Relaxed surfaces of NiGaPt2 (P4/mmm)

Miller indices refer to the conventional cell with roughly a = 3.9 Å, c = 3.6 Å. A slab's termination, or an adsorbate's site, needn't be the most stable one. Unless it was free, the lattice is the bulk crystal's, which may come from another functional.

A (111) slab (4 Ga, 4 Ni and 8 Pt atoms, net moment 2.7 μB), relaxed in RPBE:
16
Lattice="5.4135 0 0 2.5334 4.7842 0 0 0 20.9084" pbc="T T F"
Ga 1.234 0.743 6.978
Ni 5.174 3.115 7.075
Pt 3.905 0.715 7.247
Pt 2.459 3.116 7.247
Pt 5.645 1.771 9.275
Pt 4.207 4.16 9.275
Ga 6.891 4.149 9.438
Ni 2.911 1.753 9.466
Ni 0.316 0.19 11.442
Ga 4.282 2.578 11.47
Pt 2.996 0.172 11.633
Pt 1.554 2.567 11.633
Pt 4.736 1.228 13.662
Pt 3.301 3.611 13.662
Ni 6 3.612 13.833
Ga 1.993 1.2 13.931

A (111) slab with H added as an adsorbate (4 Ga, 1 H, 4 Ni and 8 Pt atoms, net moment 2 μB), relaxed in RPBE with the first 8 atoms held:
17
Lattice="5.4135 0 0 2.5334 4.7842 0 0 0 20.9084" pbc="T T F"
Ga 1.234 0.743 5.728
Ni 5.174 3.115 5.825
Pt 3.905 0.715 5.997
Pt 2.459 3.116 5.997
Pt 5.645 1.771 8.025
Pt 4.207 4.16 8.025
Ni 2.911 1.753 8.216
Ga 6.891 4.149 8.188
Ni 0.317 0.198 10.217
Ga 4.294 2.575 10.253
Pt 3.002 0.174 10.37
Pt 1.574 2.578 10.364
Pt 4.664 1.174 12.476
Pt 3.237 3.592 12.478
Ga 1.924 1.169 12.642
Ni 5.96 3.568 12.583
H 4.594 2.76 13.413

A (111) slab with H added as an adsorbate (4 Ga, 1 H, 4 Ni and 8 Pt atoms, net moment 1.6 μB), relaxed in RPBE with the first 8 atoms held:
17
Lattice="5.4135 0 0 2.5334 4.7842 0 0 0 20.9084" pbc="T T F"
Ga 1.234 0.743 5.728
Ni 5.174 3.115 5.825
Pt 3.905 0.715 5.997
Pt 2.459 3.116 5.997
Pt 5.645 1.771 8.025
Pt 4.207 4.16 8.025
Ni 2.911 1.753 8.216
Ga 6.891 4.149 8.188
Ni 0.328 0.197 10.196
Ga 4.273 2.573 10.202
Pt 3.013 0.183 10.398
Pt 1.572 2.578 10.398
Pt 4.995 1.414 12.463
Pt 3.587 3.757 12.464
Ni 6.241 3.756 12.63
Ga 2.293 1.382 12.7
H 7.606 4.579 13.306
